Relaxed point defects in Pb2ZrTiO6 (P4mm)

Each is one defect in a periodic cell, named by the atoms that it adds and removes. Nearby atoms may have rearranged, and its site needn't be the most stable one. Unless it was free, the lattice is the bulk crystal's, which may come from another functional.

One interstitial Cd atom (CdO48Pb16Ti8Zr8, net moment 1.2 μB), relaxed in r2SCAN with the lattice free:
81
Lattice="11.4172 0.0102 -0.0243 0.0102 11.4172 -0.0244 5.6947 5.6948 8.5783" pbc="T T T"
Pb 8.485 5.849 -0.011
Pb 5.851 8.482 -0.011
Pb 11.413 8.556 0.001
Pb 8.558 11.41 0.001
O 7.183 1.433 1.542
O 9.898 1.489 1.477
O 4.236 4.233 1.52
O 9.877 4.245 1.529
O 1.435 7.18 1.542
O 7.18 7.178 1.52
O 9.95 7.187 1.498
O 1.492 9.896 1.477
O 4.247 9.875 1.529
O 7.19 9.948 1.498
O 9.962 9.96 1.479
O 4.274 1.558 1.571
O 7.152 4.219 1.559
O 1.56 4.271 1.571
O 4.222 7.15 1.559
O 1.517 1.515 1.687
Zr 11.442 5.679 1.828
Zr 5.681 11.44 1.828
Zr 11.468 11.466 1.777
Zr 5.686 5.683 1.867
Ti 8.592 8.59 1.89
Ti 8.457 2.842 1.959
Ti 2.845 8.455 1.959
Ti 2.865 2.862 2.051
O 8.519 2.832 3.714
O 2.834 8.516 3.714
O 8.579 8.577 3.654
O 11.487 11.485 3.736
O 2.884 2.881 3.796
O 11.446 5.649 3.799
O 5.685 5.683 3.842
O 5.652 11.444 3.799
Pb 11.485 8.556 4.161
Pb 14.246 11.434 4.23
Pb 8.558 11.483 4.161
Pb 11.436 14.243 4.23
Pb 14.2 5.643 4.27
Pb 8.548 5.656 4.267
Pb 5.658 8.545 4.267
Pb 5.645 14.198 4.27
O 10.006 10.003 5.547
O 9.979 7.192 5.669
O 12.88 9.95 5.703
O 7.194 9.977 5.669
O 9.952 12.878 5.703
O 7.163 4.221 5.789
O 12.866 4.228 5.822
O 9.9 4.258 5.795
O 4.223 7.161 5.789
O 7.184 7.182 5.764
O 12.863 7.165 5.76
Ti 8.664 8.662 5.84
O 4.261 9.898 5.795
O 4.231 12.863 5.822
O 7.167 12.861 5.76
O 12.885 12.882 5.764
O 4.208 4.206 5.873
Ti 14.217 8.544 6.05
Ti 8.547 14.215 6.05
Zr 5.647 5.645 6.058
Zr 11.399 5.706 6.098
Zr 5.708 11.396 6.098
Zr 11.425 11.423 6.08
Ti 14.256 14.254 6.181
O 8.844 8.842 7.684
O 14.255 8.591 7.868
O 8.593 14.252 7.868
O 14.203 14.201 7.959
O 5.726 5.723 8.089
O 11.295 5.66 8.108
Cd 7.362 7.36 8.058
O 5.662 11.292 8.108
O 11.403 11.401 8.079
Pb 16.424 8.821 8.356
Pb 8.823 16.422 8.356
Pb 11.246 8.545 8.541
Pb 8.547 11.243 8.541
